Relaxed crystal structures

RbBiO3 (Cmcm), relaxed in r2SCAN+rVV10:
{"group": "Cmcm", "cell": {"a": 3.229, "b": 12.514, "c": 7.895}, "sites": [["Bi", "4a", 0, 0, 0], ["Rb", "4c", 0, 0.2547, 0.25], ["O", "4c", 0, 0.9431, 0.25], ["O", "8f", 0, 0.6087, 0.0463]]}

RbBiO3 (Cmmm), relaxed in r2SCAN+rVV10:
{"group": "Cmmm", "cell": {"a": 12.339, "b": 6.092, "c": 4.161}, "sites": [["Bi", "4g", 0.1311, 0, 0], ["Rb", "4h", 0.3715, 0, 0.5], ["O", "4i", 0, 0.228, 0], ["O", "4e", 0.25, 0.25, 0], ["O", "4h", 0.1429, 0, 0.5]]}

RbBiO3 (Pmmm), relaxed in r2SCAN+rVV10:
{"group": "Pmmm", "cell": {"a": 3.198, "b": 6.066, "c": 4.105}, "sites": [["Bi", "1a", 0, 0, 0], ["Rb", "1g", 0, 0.5, 0.5], ["O", "1c", 0, 0, 0.5], ["O", "2o", 0.5, 0.2351, 0]]}

Rb2Pb2O5 (C2/m), relaxed in r2SCAN+rVV10:
{"group": "C2/m", "cell": {"a": 13.251, "b": 3.313, "c": 7.148, "beta": 99.57}, "sites": [["Pb", "4i", 0.1398, 0, 0.9031], ["Rb", "4i", 0.1071, 0, 0.3759], ["O", "2a", 0, 0, 0], ["O", "4i", 0.3044, 0, 0.8855], ["O", "4i", 0.6041, 0, 0.704]]}

Rb2Pb3O7 (C2/m), relaxed in r2SCAN+rVV10:
{"group": "C2/m", "cell": {"a": 13.079, "b": 3.307, "c": 9.837, "beta": 116.75}, "sites": [["Pb", "4i", 0.1203, 0, 0.9161], ["Pb", "2d", 0, 0.5, 0.5], ["Rb", "4i", 0.1841, 0, 0.3007], ["O", "2a", 0, 0, 0], ["O", "4i", 0.2885, 0, 0.9179], ["O", "4i", 0.5436, 0, 0.7557], ["O", "4i", 0.1172, 0, 0.536]]}

Rb2Pb3O7 (C2), relaxed in r2SCAN+rVV10:
{"group": "C2", "cell": {"a": 13.058, "b": 3.306, "c": 9.835, "beta": 116.63}, "sites": [["Pb", "4c", 0.12, 0, 0.9164], ["Pb", "2b", 0, 0.505, 0.5], ["Rb", "4c", 0.1843, 0.0082, 0.3008], ["O", "2a", 0, 0.085, 0], ["O", "4c", 0.2883, 0.0071, 0.9175], ["O", "4c", 0.5437, 0.0031, 0.7557], ["O", "4c", 0.1173, 0.005, 0.5357]]}

RbSbO3 (Cmmm), relaxed in r2SCAN+rVV10:
{"group": "Cmmm", "cell": {"a": 11.704, "b": 5.887, "c": 3.941}, "sites": [["Sb", "4g", 0.1321, 0, 0], ["Rb", "4h", 0.3737, 0, 0.5], ["O", "4i", 0, 0.2194, 0], ["O", "4e", 0.25, 0.25, 0], ["O", "4h", 0.1387, 0, 0.5]]}

Rb2Pb3O7 (P2/m), relaxed in r2SCAN+rVV10:
{"group": "P2/m", "cell": {"a": 9.38, "b": 3.317, "c": 7.106, "beta": 101.17}, "sites": [["Pb", "2m", 0.181, 0, 0.8762], ["Pb", "1e", 0.5, 0.5, 0], ["Rb", "2m", 0.1916, 0, 0.3819], ["O", "1a", 0, 0, 0], ["O", "2m", 0.408, 0, 0.8098], ["O", "2n", 0.2869, 0.5, 0.0789], ["O", "2n", 0.1186, 0.5, 0.6854]]}

Rb2Pb3O7 (P31m), relaxed in r2SCAN+rVV10:
{"group": "P31m", "cell": {"a": 5.729, "c": 7.461}, "sites": [["Pb", "2b", "1/3", "2/3", 0], ["Pb", "1a", 0, 0, 0.2362], ["Rb", "2b", "1/3", "2/3", 0.5402], ["O", "3c", 0.3681, 0, 0.1863], ["O", "3c", 0.6335, 0, 0.8588], ["O", "1a", 0, 0, 0.5037]]}
